Relaxed structures: Zn5STe4

In Zn5STe4, every Zn atom was replaced by Be, Mg or Cd. Each began in the structure of Zn5STe4, and the atoms and the lattice relaxed within its symmetry.

Zn5STe4 (Imm2), relaxed in LDA (VASP):
{"group": "Imm2", "cell": {"a": 4.155, "b": 20.798, "c": 5.837}, "sites": [["S", "2b", 0, 0.5, 0.7087], ["Te", "4d", 0, 0.0952, 0.7123], ["Te", "4d", 0, 0.3049, 0.7099], ["Zn", "2a", 0, 0, 0.0024], ["Zn", "4d", 0, 0.2007, 0.9491], ["Zn", "4d", 0, 0.4113, 0.9481]]}

Be5STe4 (Imm2), relaxed in SCAN+rVV10 (VASP):
{"group": "Imm2", "cell": {"a": 3.882, "b": 19.418, "c": 5.456}, "sites": [["Be", "2a", 0, 0, 0.9948], ["Be", "4d", 0, 0.2002, 0.0496], ["Be", "4d", 0, 0.4125, 0.0553], ["S", "2b", 0, 0.5, 0.2864], ["Te", "4d", 0, 0.095, 0.2884], ["Te", "4d", 0, 0.3045, 0.2911]]}

Mg5STe4 (Imm2), relaxed in LDA (VASP):
{"group": "Imm2", "cell": {"a": 4.397, "b": 22.148, "c": 6.165}, "sites": [["Mg", "2a", 0, 0, 0.9908], ["Mg", "4d", 0, 0.2002, 0.0542], ["Mg", "4d", 0, 0.412, 0.0534], ["S", "2b", 0, 0.5, 0.2929], ["Te", "4d", 0, 0.0939, 0.2866], ["Te", "4d", 0, 0.3055, 0.2889]]}

Mg5STe4 (Imm2), relaxed in SCAN+rVV10 (VASP):
{"group": "Imm2", "cell": {"a": 4.432, "b": 22.323, "c": 6.221}, "sites": [["Mg", "2a", 0, 0, 0.9913], ["Mg", "4d", 0, 0.2001, 0.0538], ["Mg", "4d", 0, 0.4118, 0.0537], ["S", "2b", 0, 0.5, 0.2915], ["Te", "4d", 0, 0.094, 0.2869], ["Te", "4d", 0, 0.3053, 0.2891]]}

Cd5STe4 (Imm2), relaxed in SCAN+rVV10 (VASP):
{"group": "Imm2", "cell": {"a": 4.506, "b": 22.593, "c": 6.34}, "sites": [["Cd", "2a", 0, 0, 0.9987], ["Cd", "4d", 0, 0.2014, 0.0532], ["Cd", "4d", 0, 0.41, 0.0487], ["S", "2b", 0, 0.5, 0.2919], ["Te", "4d", 0, 0.0953, 0.2863], ["Te", "4d", 0, 0.305, 0.2914]]}
